Relaxed structures: I-42d AgGaTe2(101) on R-3m Bi2Te3(0001)

3 cells of AgGaTe2(101) on 8 of Bi2Te3(0001), with [11-1] along [10-10]; the film is strained by +3.2% and +0.3% in the plane and −1.7% along its normal. The learned potential PET-MAD placed the film on the substrate, for up to three pairs of terminations. DFT then relaxed up to 6 Å on each side of the interface, with the rest of the substrate held and the rest of the film rigid, and the same atoms of each slab alone.

The interface (24 Ag, 48 Bi, 24 Ga and 120 Te atoms), relaxed in r2SCAN+rVV10:
216
Lattice="0 7.6092 0 -17.5727 0 0 0 0 67.2" pbc="T T F"
Te -17.566 0.005 7.593
Te -13.172 0.005 7.593
Te -8.779 0.005 7.593
Te -4.386 0.005 7.593
Te -15.369 3.81 7.593
Te -10.976 3.81 7.593
Te -6.583 3.81 7.593
Te -2.189 3.81 7.593
Bi -15.369 1.273 9.3
Bi -10.976 1.273 9.3
Bi -6.583 1.273 9.3
Bi -2.19 1.273 9.3
Bi -17.566 5.078 9.3
Bi -13.173 5.078 9.3
Bi -8.78 5.078 9.3
Bi -4.386 5.078 9.3
Te -17.569 2.54 11.364
Te -13.176 2.54 11.364
Te -8.783 2.54 11.364
Te -4.39 2.54 11.364
Te -15.373 6.345 11.364
Te -10.979 6.345 11.364
Te -6.586 6.345 11.364
Te -2.193 6.345 11.364
Bi -13.18 0 13.4
Bi -8.786 0 13.4
Bi -4.393 0 13.4
Bi 0 0 13.4
Bi -15.376 3.805 13.4
Bi -10.983 3.805 13.4
Bi -6.59 3.805 13.4
Bi -2.197 3.805 13.4
Te -15.376 1.268 15.119
Te -10.983 1.268 15.119
Te -6.59 1.268 15.119
Te -2.197 1.268 15.119
Te -13.18 5.073 15.119
Te -8.786 5.073 15.119
Te -4.393 5.073 15.119
Te 0 5.073 15.119
Te -13.18 2.536 18.132
Te -8.786 2.536 18.132
Te -4.393 2.536 18.132
Te 0 2.536 18.132
Te -15.376 6.341 18.132
Te -10.983 6.341 18.132
Te -6.59 6.341 18.132
Te -2.197 6.341 18.132
Bi -13.18 0 19.851
Bi -8.786 0 19.851
Bi -4.393 0 19.851
Bi 0 0 19.851
Bi -15.376 3.805 19.851
Bi -10.983 3.805 19.851
Bi -6.59 3.805 19.851
Bi -2.197 3.805 19.851
Te -15.376 1.268 21.889
Te -10.983 1.268 21.889
Te -6.59 1.268 21.889
Te -2.197 1.268 21.889
Te -13.18 5.073 21.889
Te -8.786 5.073 21.889
Te -4.393 5.073 21.889
Te 0 5.073 21.889
Bi -13.18 2.536 23.927
Bi -8.786 2.536 23.927
Bi -4.393 2.536 23.927
Bi 0 2.536 23.927
Bi -15.376 6.341 23.927
Bi -10.983 6.341 23.927
Bi -6.59 6.341 23.927
Bi -2.197 6.341 23.927
Te -13.18 0 25.646
Te -8.786 0 25.646
Te -4.393 0 25.646
Te 0 0 25.646
Te -15.376 3.805 25.646
Te -10.983 3.805 25.646
Te -6.59 3.805 25.646
Te -2.197 3.805 25.646
Te -15.376 1.268 28.659
Te -10.983 1.268 28.659
Te -6.59 1.268 28.659
Te -2.197 1.268 28.659
Te -13.18 5.073 28.659
Te -8.786 5.073 28.659
Te -4.393 5.073 28.659
Te 0 5.073 28.659
Bi -13.18 2.536 30.378
Bi -8.786 2.536 30.378
Bi -4.393 2.536 30.378
Bi 0 2.536 30.378
Bi -15.376 6.341 30.378
Bi -10.983 6.341 30.378
Bi -6.59 6.341 30.378
Bi -2.197 6.341 30.378
Te -17.564 0 32.446
Te -13.212 0.011 32.417
Te -15.359 3.765 32.386
Te -10.961 3.84 32.431
Te -6.619 3.81 32.445
Te -2.214 3.799 32.427
Te -8.748 7.58 32.406
Te -4.411 7.601 32.391
Bi -10.974 1.274 34.38
Bi -17.555 5.051 34.412
Bi -13.204 5.079 34.443
Bi -15.352 1.235 34.512
Bi -2.244 1.238 34.452
Bi -6.582 1.275 34.475
Bi -8.81 5.069 34.523
Bi -4.382 5.053 34.469
Te -13.071 2.532 36.122
Te -2.125 6.261 36.11
Te -8.803 2.48 36.166
Te -0.09 2.501 36.161
Te -4.401 2.561 36.204
Te -15.389 6.31 36.215
Te -11.082 6.383 36.162
Te -6.564 6.373 36.251
Ag -6.137 0.077 38.891
Te -3.457 0.054 38.977
Te -15.111 2.512 39.01
Te -9.095 4.911 39.011
Ag -0.165 2.903 39.102
Ag -11.685 5.481 39.191
Ag -16.117 0.319 40.222
Ag -4.425 5.449 40.19
Ag -10.275 2.835 40.259
Te -8.078 0.995 40.557
Te -2.257 3.615 40.597
Te -13.901 6.109 40.563
Ga -2.859 1.091 41.245
Ga -8.636 6.094 41.248
Ga -14.521 3.595 41.251
Te -6.387 4.812 41.947
Te -0.586 7.397 41.913
Te -12.284 2.286 41.956
Ga -6.827 2.263 42.531
Ga -0.964 4.852 42.55
Ga -12.665 7.345 42.558
Te -4.558 1.092 43.236
Te -16.264 3.647 43.214
Te -10.384 6.158 43.213
Ag -16.688 1.004 43.959
Ag -10.83 3.541 43.959
Ag -4.973 6.077 43.959
Te -8.44 2.286 44.647
Te -2.582 4.822 44.647
Te -14.298 7.359 44.647
Ag -3.209 2.22 45.382
Ag -14.924 4.757 45.382
Ag -9.066 7.293 45.382
Te -0.878 0.877 46.101
Te -12.594 3.413 46.101
Te -6.736 5.95 46.101
Ga -13.187 0.911 46.734
Ga -7.33 3.447 46.734
Ga -1.472 5.983 46.734
Te -5.118 2.117 47.401
Te -16.833 4.654 47.401
Te -10.975 7.19 47.401
Ga -17.25 2.131 48.086
Ga -11.393 4.667 48.086
Ga -5.535 7.204 48.086
Te -14.958 0.904 48.694
Te -9.101 3.441 48.694
Te -3.243 5.977 48.694
Ag -9.57 0.811 49.463
Ag -3.712 3.348 49.463
Ag -15.427 5.884 49.463
Te -1.322 2.093 50.151
Te -13.037 4.629 50.151
Te -7.179 7.166 50.151
Ag -13.663 2.027 50.885
Ag -7.805 4.564 50.885
Ag -1.948 7.1 50.885
Te -11.333 0.684 51.605
Te -5.475 3.22 51.605
Te -17.191 5.757 51.605
Ga -6.069 0.718 52.238
Ga -0.211 3.254 52.238
Ga -11.926 5.79 52.238
Te -15.572 1.924 52.905
Te -9.715 4.46 52.905
Te -3.857 6.997 52.905
Ga -10.132 1.938 53.59
Ga -4.275 4.474 53.59
Ga -15.99 7.011 53.59
Te -7.84 0.711 54.198
Te -1.983 3.248 54.198
Te -13.698 5.784 54.198
Ag -2.429 0.614 54.981
Ag -14.144 3.15 54.981
Ag -8.287 5.687 54.981
Te -11.752 1.915 55.665
Te -5.894 4.452 55.665
Te -0.037 6.988 55.665
Ag -6.738 1.914 56.479
Ag -0.88 4.45 56.479
Ag -12.596 6.987 56.479
Te -4.346 0.534 57.016
Te -16.062 3.07 57.016
Te -10.204 5.606 57.016
Ga -16.5 0.522 57.778
Ga -10.643 3.058 57.778
Ga -4.785 5.595 57.778
Ga -2.608 1.853 58.398
Ga -14.323 4.389 58.398
Ga -8.465 6.926 58.398
Te -8.44 1.89 58.694
Te -2.582 4.427 58.694
Te -14.297 6.963 58.694
Te -0.785 0.536 59.615
Te -12.5 3.073 59.615
Te -6.642 5.609 59.615

The strained slab of I-42d AgGaTe2(101) alone (24 Ag, 24 Ga and 48 Te atoms), relaxed in r2SCAN+rVV10:
96
Lattice="0 7.6092 0 -17.5727 0 0 0 0 34.56" pbc="T T F"
Te -15.057 2.528 6.9
Te -9.199 5.064 6.9
Te -3.342 7.601 6.9
Ag -5.83 0.458 7.572
Ag -17.545 2.993 7.574
Ag -11.687 5.53 7.573
Ag -16.121 0.471 8.323
Ag -10.264 3.007 8.323
Ag -4.407 5.544 8.323
Te -8.135 1.067 8.696
Te -2.277 3.604 8.696
Te -13.992 6.14 8.696
Ga -2.807 1.025 9.21
Ga -14.522 3.562 9.21
Ga -8.664 6.098 9.21
Te -12.28 2.293 9.991
Te -6.422 4.829 9.991
Te -0.565 7.366 9.991
Ga -6.808 2.278 10.641
Ga -0.95 4.815 10.641
Ga -12.665 7.351 10.641
Te -4.514 1.082 11.249
Te -16.229 3.619 11.249
Te -10.371 6.155 11.248
Ag -16.701 1.006 12.025
Ag -10.844 3.542 12.025
Ag -4.986 6.079 12.025
Te -8.453 2.288 12.713
Te -2.596 4.824 12.713
Te -14.311 7.361 12.713
Ag -3.222 2.222 13.447
Ag -14.937 4.759 13.447
Ag -9.079 7.295 13.447
Te -0.892 0.879 14.167
Te -12.607 3.415 14.167
Te -6.749 5.952 14.167
Ga -13.2 0.912 14.8
Ga -7.343 3.449 14.8
Ga -1.485 5.985 14.8
Te -5.131 2.119 15.467
Te -16.846 4.655 15.467
Te -10.989 7.192 15.467
Ga -17.264 2.133 16.152
Ga -11.406 4.669 16.152
Ga -5.548 7.206 16.152
Te -14.972 0.906 16.76
Te -9.114 3.442 16.76
Te -3.256 5.979 16.76
Ag -9.583 0.813 17.529
Ag -3.726 3.35 17.529
Ag -15.441 5.886 17.529
Te -1.335 2.095 18.217
Te -13.05 4.631 18.217
Te -7.193 7.168 18.217
Ag -13.676 2.029 18.951
Ag -7.819 4.566 18.951
Ag -1.961 7.102 18.951
Te -11.346 0.686 19.671
Te -5.489 3.222 19.671
Te -17.204 5.759 19.671
Ga -6.082 0.719 20.304
Ga -0.225 3.256 20.304
Ga -11.94 5.792 20.304
Te -15.586 1.926 20.971
Te -9.728 4.462 20.971
Te -3.87 6.999 20.971
Ga -10.145 1.94 21.656
Ga -4.288 4.476 21.656
Ga -16.003 7.013 21.656
Te -7.853 0.713 22.264
Te -1.996 3.249 22.264
Te -13.711 5.786 22.264
Ag -2.442 0.616 23.047
Ag -14.157 3.152 23.047
Ag -8.3 5.689 23.047
Te -11.765 1.917 23.731
Te -5.908 4.454 23.731
Te -0.05 6.99 23.731
Ag -6.751 1.916 24.545
Ag -0.894 4.452 24.545
Ag -12.609 6.989 24.545
Te -4.36 0.535 25.081
Te -16.075 3.072 25.081
Te -10.217 5.608 25.081
Ga -16.514 0.524 25.844
Ga -10.656 3.06 25.844
Ga -4.798 5.597 25.844
Ga -2.621 1.855 26.463
Ga -14.336 4.391 26.463
Ga -8.479 6.928 26.463
Te -8.453 1.892 26.76
Te -2.595 4.429 26.76
Te -14.31 6.965 26.76
Te -0.798 0.538 27.681
Te -12.513 3.075 27.681
Te -6.656 5.611 27.681

The interface (24 Ag, 48 Bi, 24 Ga and 120 Te atoms), relaxed in r2SCAN+rVV10:
216
Lattice="0 7.6092 0 -17.5727 0 0 0 0 67.2" pbc="T T F"
Te -17.566 0.005 7.452
Te -13.172 0.005 7.452
Te -8.779 0.005 7.452
Te -4.386 0.005 7.452
Te -15.369 3.81 7.452
Te -10.976 3.81 7.452
Te -6.583 3.81 7.452
Te -2.189 3.81 7.452
Bi -15.369 1.273 9.159
Bi -10.976 1.273 9.159
Bi -6.583 1.273 9.159
Bi -2.19 1.273 9.159
Bi -17.566 5.078 9.159
Bi -13.173 5.078 9.159
Bi -8.78 5.078 9.159
Bi -4.386 5.078 9.159
Te -17.569 2.54 11.223
Te -13.176 2.54 11.223
Te -8.783 2.54 11.223
Te -4.39 2.54 11.223
Te -15.373 6.345 11.223
Te -10.979 6.345 11.223
Te -6.586 6.345 11.223
Te -2.193 6.345 11.223
Bi -13.18 0 13.259
Bi -8.786 0 13.259
Bi -4.393 0 13.259
Bi 0 0 13.259
Bi -15.376 3.805 13.259
Bi -10.983 3.805 13.259
Bi -6.59 3.805 13.259
Bi -2.197 3.805 13.259
Te -15.376 1.268 14.978
Te -10.983 1.268 14.978
Te -6.59 1.268 14.978
Te -2.197 1.268 14.978
Te -13.18 5.073 14.978
Te -8.786 5.073 14.978
Te -4.393 5.073 14.978
Te 0 5.073 14.978
Te -13.18 2.536 17.991
Te -8.786 2.536 17.991
Te -4.393 2.536 17.991
Te 0 2.536 17.991
Te -15.376 6.341 17.991
Te -10.983 6.341 17.991
Te -6.59 6.341 17.991
Te -2.197 6.341 17.991
Bi -13.18 0 19.71
Bi -8.786 0 19.71
Bi -4.393 0 19.71
Bi 0 0 19.71
Bi -15.376 3.805 19.71
Bi -10.983 3.805 19.71
Bi -6.59 3.805 19.71
Bi -2.197 3.805 19.71
Te -15.376 1.268 21.748
Te -10.983 1.268 21.748
Te -6.59 1.268 21.748
Te -2.197 1.268 21.748
Te -13.18 5.073 21.748
Te -8.786 5.073 21.748
Te -4.393 5.073 21.748
Te 0 5.073 21.748
Bi -13.18 2.536 23.786
Bi -8.786 2.536 23.786
Bi -4.393 2.536 23.786
Bi 0 2.536 23.786
Bi -15.376 6.341 23.786
Bi -10.983 6.341 23.786
Bi -6.59 6.341 23.786
Bi -2.197 6.341 23.786
Te -13.18 0 25.505
Te -8.786 0 25.505
Te -4.393 0 25.505
Te 0 0 25.505
Te -15.376 3.805 25.505
Te -10.983 3.805 25.505
Te -6.59 3.805 25.505
Te -2.197 3.805 25.505
Te -15.376 1.268 28.518
Te -10.983 1.268 28.518
Te -6.59 1.268 28.518
Te -2.197 1.268 28.518
Te -13.18 5.073 28.518
Te -8.786 5.073 28.518
Te -4.393 5.073 28.518
Te 0 5.073 28.518
Bi -13.18 2.536 30.237
Bi -8.786 2.536 30.237
Bi -4.393 2.536 30.237
Bi 0 2.536 30.237
Bi -15.376 6.341 30.237
Bi -10.983 6.341 30.237
Bi -6.59 6.341 30.237
Bi -2.197 6.341 30.237
Te -15.365 3.776 32.264
Te -10.98 3.831 32.275
Te -6.592 3.798 32.294
Te -2.204 3.789 32.284
Te -17.569 7.602 32.301
Te -13.195 7.604 32.27
Te -8.758 7.599 32.269
Te -4.407 7.602 32.278
Bi -2.213 1.245 34.326
Bi -10.987 1.287 34.262
Bi -6.59 1.257 34.349
Bi -13.195 5.066 34.309
Bi -8.788 5.082 34.341
Bi -4.398 5.067 34.329
Bi -0.006 5.052 34.302
Bi -15.378 1.255 34.352
Te -13.12 2.52 36.016
Te -8.814 2.522 36.021
Te -0.043 2.499 36.026
Te -2.154 6.288 36.015
Te -11.027 6.381 35.979
Te -4.397 2.549 36.056
Te -15.399 6.315 36.055
Te -6.583 6.33 36.073
Te -3.766 0.212 39.038
Te -15.41 2.764 39.046
Te -9.363 5.161 39.008
Te -7.633 1.313 39.899
Te -1.823 3.936 39.858
Te -13.512 6.481 39.897
Ga -15.538 0.477 40.166
Ga -9.628 2.939 40.208
Ga -3.836 5.54 40.182
Ga -2.346 1.517 40.787
Ga -14.023 4.056 40.823
Ga -8.148 6.521 40.85
Te -0.145 0.076 41.476
Te -11.828 2.615 41.508
Te -5.958 5.107 41.558
Ag -6.433 2.396 42.145
Ag -0.583 4.972 42.127
Ag -12.277 7.519 42.151
Te -3.925 1.44 42.909
Te -15.654 3.981 42.907
Te -9.796 6.506 42.914
Ag -16.345 1.345 43.56
Ag -10.474 3.887 43.587
Ag -4.608 6.437 43.594
Te -13.983 0.047 44.357
Te -8.125 2.583 44.357
Te -2.268 5.12 44.357
Ga -8.719 0.08 44.989
Ga -2.861 2.617 44.989
Ga -14.576 5.153 44.989
Te -0.649 1.287 45.657
Te -12.365 3.823 45.657
Te -6.507 6.36 45.657
Ga -12.782 1.301 46.342
Ga -6.925 3.837 46.342
Ga -1.067 6.374 46.342
Te -10.49 0.074 46.949
Te -4.632 2.61 46.949
Te -16.348 5.147 46.949
Ag -16.817 2.517 47.718
Ag -10.959 5.054 47.718
Ag -5.101 7.59 47.718
Te -14.426 1.263 48.406
Te -8.569 3.799 48.406
Te -2.711 6.336 48.406
Ag -9.195 1.197 49.141
Ag -3.337 3.734 49.141
Ag -15.052 6.27 49.141
Te -1.007 2.39 49.861
Te -12.722 4.927 49.861
Te -6.865 7.463 49.861
Ga -13.316 2.424 50.493
Ga -7.458 4.96 50.493
Ga -1.601 7.497 50.493
Te -11.104 1.094 51.161
Te -5.247 3.63 51.161
Te -16.962 6.167 51.161
Ga -5.664 1.108 51.846
Ga -17.379 3.644 51.846
Ga -11.521 6.181 51.846
Te -15.087 2.417 52.453
Te -9.229 4.954 52.453
Te -3.372 7.49 52.453
Ag -9.698 2.325 53.222
Ag -3.841 4.861 53.222
Ag -15.556 7.397 53.222
Te -7.308 1.07 53.91
Te -1.45 3.606 53.91
Te -13.166 6.143 53.91
Ag -2.076 1.004 54.645
Ag -13.792 3.541 54.645
Ag -7.934 6.077 54.645
Te -11.476 2.216 55.372
Te -5.619 4.752 55.372
Te -17.334 7.288 55.372
Ga -6.232 2.264 56.001
Ga -0.374 4.801 56.001
Ga -12.089 7.337 56.001
Te -4.009 0.91 56.645
Te -15.724 3.446 56.645
Te -9.867 5.983 56.645
Ga -16.217 0.936 57.423
Ga -10.359 3.473 57.423
Ga -4.502 6.009 57.423
Te -8.09 2.084 57.899
Te -2.232 4.62 57.899
Te -13.947 7.157 57.899
Ag -2.034 1.769 58.328
Ag -13.749 4.305 58.328
Ag -7.892 6.842 58.328
Ag -12.795 1.607 59.048
Ag -6.938 4.144 59.048
Ag -1.08 6.68 59.048
Te -17.343 1.226 59.748
Te -11.486 3.763 59.748
Te -5.628 6.299 59.748

The strained slab of I-42d AgGaTe2(101) alone (24 Ag, 24 Ga and 48 Te atoms), relaxed in r2SCAN+rVV10:
96
Lattice="0 7.6092 0 -17.5727 0 0 0 0 34.56" pbc="T T F"
Te -3.55 0.15 6.879
Te -15.264 2.687 6.88
Te -9.407 5.224 6.879
Te -7.686 1.387 7.858
Te -1.828 3.922 7.859
Te -13.542 6.459 7.858
Ga -15.533 0.487 8.123
Ga -9.676 3.024 8.122
Ga -3.819 5.56 8.123
Ga -2.346 1.494 8.745
Ga -14.061 4.031 8.745
Ga -8.204 6.567 8.745
Te -0.122 0.101 9.459
Te -11.837 2.637 9.459
Te -5.979 5.174 9.459
Ag -6.427 2.466 10.087
Ag -0.57 5.002 10.087
Ag -12.285 7.539 10.087
Te -3.951 1.427 10.845
Te -15.666 3.963 10.845
Te -9.809 6.499 10.845
Ag -16.33 1.35 11.543
Ag -10.472 3.886 11.543
Ag -4.614 6.423 11.543
Te -13.993 0.024 12.301
Te -8.135 2.561 12.301
Te -2.278 5.097 12.301
Ga -8.729 0.058 12.933
Ga -2.871 2.594 12.933
Ga -14.586 5.131 12.933
Te -0.659 1.264 13.601
Te -12.375 3.801 13.601
Te -6.517 6.337 13.601
Ga -12.792 1.278 14.286
Ga -6.934 3.815 14.286
Ga -1.077 6.351 14.286
Te -10.5 0.052 14.893
Te -4.642 2.588 14.893
Te -16.357 5.124 14.893
Ag -16.826 2.495 15.662
Ag -10.969 5.032 15.662
Ag -5.111 7.568 15.662
Te -14.436 1.24 16.35
Te -8.578 3.777 16.35
Te -2.721 6.313 16.35
Ag -9.205 1.175 17.085
Ag -3.347 3.711 17.085
Ag -15.062 6.248 17.085
Te -1.017 2.368 17.805
Te -12.732 4.904 17.805
Te -6.875 7.441 17.805
Ga -13.325 2.401 18.437
Ga -7.468 4.938 18.437
Ga -1.61 7.474 18.437
Te -11.114 1.072 19.105
Te -5.256 3.608 19.105
Te -16.971 6.144 19.105
Ga -5.674 1.085 19.79
Ga -17.389 3.622 19.79
Ga -11.531 6.158 19.79
Te -15.097 2.395 20.397
Te -9.239 4.931 20.397
Te -3.381 7.468 20.397
Ag -9.708 2.302 21.166
Ag -3.851 4.839 21.166
Ag -15.566 7.375 21.166
Te -7.318 1.047 21.854
Te -1.46 3.584 21.854
Te -13.175 6.12 21.854
Ag -2.086 0.982 22.589
Ag -13.801 3.518 22.589
Ag -7.944 6.055 22.589
Te -11.486 2.193 23.316
Te -5.629 4.73 23.316
Te -17.344 7.266 23.316
Ga -6.242 2.242 23.945
Ga -0.384 4.778 23.945
Ga -12.099 7.315 23.945
Te -4.019 0.888 24.588
Te -15.734 3.424 24.588
Te -9.877 5.96 24.588
Ga -16.227 0.914 25.367
Ga -10.369 3.45 25.367
Ga -4.511 5.987 25.367
Te -8.1 2.061 25.843
Te -2.242 4.598 25.843
Te -13.957 7.134 25.843
Ag -2.044 1.746 26.271
Ag -13.759 4.283 26.271
Ag -7.901 6.819 26.271
Ag -12.805 1.585 26.992
Ag -6.947 4.121 26.992
Ag -1.09 6.658 26.992
Te -17.353 1.204 27.692
Te -11.496 3.74 27.692
Te -5.638 6.277 27.692
